Relaxed structures: Ag3TaSSe3

In Ag3TaSSe3, every Ag atom was replaced by Li, Na or Au. Each began in the structure of Ag3TaSSe3, and the atoms and the lattice relaxed within its symmetry.

Ag3TaSSe3 (R3m), relaxed in LDA (VASP):
{"group": "R3m", "cell": {"a": 8.326, "c": 10.616}, "sites": [["Ag", "9b", 0.1672, 0.3345, 0.6664], ["S", "3a", 0, 0, 0.0504], ["Se", "9b", 0.1713, 0.3426, 0.4237], ["Ta", "3a", 0, 0, 0.8324]]}

Ag3TaSSe3 (R3m), relaxed in r2SCAN+D3(BJ)-ATM (our DFT code):
{"group": "R3m", "cell": {"a": 8.548, "c": 10.912}, "sites": [["Ag", "9b", 0.1668, 0.3336, 0.6664], ["S", "3a", 0, 0, 0.0448], ["Se", "9b", 0.1752, 0.3503, 0.4255], ["Ta", "3a", 0, 0, 0.8325]]}

Na3TaSSe3 (R3m), relaxed in PBEsol (our DFT code):
{"group": "R3m", "cell": {"a": 9.829, "c": 12.527}, "sites": [["Na", "9b", 0.1688, 0.3376, 0.6665], ["S", "3a", 0, 0, 0.0132], ["Se", "9b", 0.1997, 0.3995, 0.436], ["Ta", "3a", 0, 0, 0.8321]]}

Na3TaSSe3 (R3m), relaxed in HSE06 (VASP):
{"group": "R3m", "cell": {"a": 9.914, "c": 12.612}, "sites": [["Na", "9b", 0.1688, 0.3376, 0.6665], ["S", "3a", 0, 0, 0.0118], ["Se", "9b", 0.201, 0.4021, 0.4365], ["Ta", "3a", 0, 0, 0.8322]]}

Au3TaSSe3 (R3m), relaxed in LDA (VASP):
{"group": "R3m", "cell": {"a": 8.256, "c": 10.467}, "sites": [["Au", "9b", 0.1675, 0.335, 0.6674], ["S", "3a", 0, 0, 0.0548], ["Se", "9b", 0.1677, 0.3355, 0.4215], ["Ta", "3a", 0, 0, 0.8314]]}

Au3TaSSe3 (R3m), relaxed in r2SCAN+D3(BJ)-ATM (our DFT code):
{"group": "R3m", "cell": {"a": 8.389, "c": 10.607}, "sites": [["Au", "9b", 0.1671, 0.3341, 0.6681], ["S", "3a", 0, 0, 0.0518], ["Se", "9b", 0.1697, 0.3393, 0.422], ["Ta", "3a", 0, 0, 0.8309]]}

Na3TaSSe3 (R3m), held on the lattice of Ag3TaSSe3, relaxed in r2SCAN (our DFT code):
{"group": "R3m", "cell": {"a": 8.639, "c": 10.999}, "sites": [["Na", "9b", 0.1675, 0.3349, 0.6664], ["S", "3a", 0, 0, 0.0378], ["Se", "9b", 0.1801, 0.3601, 0.4281], ["Ta", "3a", 0, 0, 0.8316]]}

Na3TaSSe3 (R3m), held on the lattice of Ag3TaSSe3, relaxed in PBEsol (our DFT code):
{"group": "R3m", "cell": {"a": 8.475, "c": 10.759}, "sites": [["Na", "9b", 0.1674, 0.3349, 0.6668], ["S", "3a", 0, 0, 0.042], ["Se", "9b", 0.1768, 0.3535, 0.4265], ["Ta", "3a", 0, 0, 0.8312]]}

Na3TaSSe3 (R3m), held on the lattice of Ag3TaSSe3, relaxed in HSE06 (VASP):
{"group": "R3m", "cell": {"a": 8.747, "c": 11.093}, "sites": [["Na", "9b", 0.168, 0.3359, 0.6669], ["S", "3a", 0, 0, 0.035], ["Se", "9b", 0.1826, 0.3653, 0.4287], ["Ta", "3a", 0, 0, 0.8313]]}
